Relaxed structures: ZnSe0.875Te0.125/Hg0.1875Zn0.8125Se on ZnSe0.875Te0.125(001)

Each layer is strained to the substrate's lattice, and an alloy is one quasirandom cell.

Bulk Hg0.1875Zn0.8125Se, strained in its (001) plane (Hg0.1875Zn0.8125Se), relaxed in r2SCAN+rVV10:
{"group": "Pmm2", "cell": {"a": 8.064, "b": 8.064, "c": 11.577}, "sites": [["Hg", "1c", 0.5, 0, 0.0626], ["Hg", "1c", 0.5, 0, 0.5644], ["Hg", "1d", 0.5, 0.5, 0.564], ["Se", "2e", 0.2333, 0, 0.194], ["Se", "2e", 0.2351, 0, 0.6975], ["Se", "2f", 0.2337, 0.5, 0.6949], ["Se", "2f", 0.2481, 0.5, 0.1842], ["Se", "2g", 0, 0.2499, 0.9427], ["Se", "2g", 0, 0.2514, 0.4398], ["Se", "2h", 0.5, 0.25, 0.4171], ["Se", "2h", 0.5, 0.2646, 0.9286], ["Zn", "1a", 0, 0, 0.062], ["Zn", "1a", 0, 0, 0.5626], ["Zn", "1b", 0, 0.5, 0.0626], ["Zn", "1b", 0, 0.5, 0.5618], ["Zn", "1d", 0.5, 0.5, 0.0625], ["Zn", "4i", 0.2411, 0.2535, 0.309], ["Zn", "4i", 0.243, 0.252, 0.816]]}

A superlattice of the two layers (4 Hg, 45 Se, 3 Te and 44 Zn atoms), relaxed in r2SCAN:
96
Lattice="8.0639 0 0 0 8.0639 0 0 0 34.4707" pbc="T T T"
Zn 0.089 4.034 0.628
Zn 3.939 4.026 0.661
Zn 0.005 8.057 0.704
Zn 4.02 8.055 0.701
Se 2.008 4.032 2.143
Te 6.051 4.036 2.134
Se 2.016 8.055 2.123
Se 6.041 8.054 2.116
Zn 2.029 2.001 3.532
Zn 6.036 1.923 3.609
Zn 2.013 6.055 3.552
Zn 6.042 6.137 3.638
Se 0.018 1.997 4.945
Se 4.014 2.001 4.991
Se 0.016 6.062 4.992
Se 4.008 6.06 5.004
Zn 0.002 4.005 6.349
Zn 0.013 0.023 6.375
Zn 4.018 0.004 6.408
Zn 4.03 4.026 6.397
Se 1.996 0.022 7.78
Se 6.067 0.018 7.776
Se 1.994 4.01 7.786
Se 6.069 4.009 7.782
Zn 6.138 6.049 9.15
Zn 1.925 6.063 9.135
Zn 2.003 1.999 9.217
Zn 6.058 2.007 9.228
Se 0.012 2.002 10.643
Se 4.019 1.978 10.624
Se 0.013 6.076 10.645
Te 4.021 6.079 10.636
Zn 0.083 4.036 12.016
Zn 0.013 0.016 12.102
Zn 3.941 3.933 12.058
Zn 4.033 0.09 12.201
Se 2.01 4.02 13.526
Te 6.048 4.015 13.532
Se 1.998 0.022 13.573
Se 6.077 0.027 13.57
Zn 2.035 6.036 14.949
Zn 2.012 2.04 14.977
Zn 6.029 6.129 15.024
Zn 6.064 1.947 15.08
Se 4.011 2.009 16.427
Se 0.031 2.117 16.408
Se 0.019 5.954 16.35
Se 4.011 6.07 16.418
Zn 4.003 0.006 17.832
Zn 4.028 4.042 17.82
Zn 0.008 4.056 17.898
Hg 0.027 8.045 17.952
Se 2.053 4.044 19.284
Se 6.015 4.039 19.267
Se 5.886 0 19.381
Se 2.182 8.061 19.433
Zn 5.971 2.046 20.718
Zn 2.089 2.056 20.738
Zn 5.97 6.023 20.724
Zn 2.095 6.014 20.76
Se 8.058 2.021 21.982
Se 8.056 6.047 21.989
Se 4.036 2.03 22.25
Se 4.041 6.037 22.262
Hg -0.001 0.004 23.696
Zn 4.032 0.005 23.673
Zn 4.034 4.029 23.661
Hg 8.063 4.031 23.7
Se 2.14 0.001 25.243
Se 5.923 0.001 25.241
Se 2.155 4.031 25.212
Se 5.909 4.03 25.211
Zn 2.087 2.032 26.623
Zn 5.978 2.033 26.616
Zn 2.088 6.031 26.621
Zn 5.977 6.03 26.613
Se 8.06 2.137 27.9
Se 8.061 5.923 27.897
Se 4.038 2.014 28.115
Se 4.038 6.043 28.115
Hg 8.047 8.061 29.436
Zn 4.037 4.027 29.521
Zn 8.055 4.031 29.45
Zn 4.053 8.061 29.507
Se 1.994 4.026 30.892
Se 6.066 4.03 30.915
Se 2.117 8.061 30.976
Se 5.951 8.062 31.03
Zn 2.022 2.025 32.323
Zn 2.026 6.03 32.316
Zn 6.042 2.044 32.37
Zn 6.033 6.016 32.371
Se 0.021 1.997 33.739
Se 0.02 6.061 33.729
Se 4.01 2.013 33.757
Se 4.007 6.039 33.756
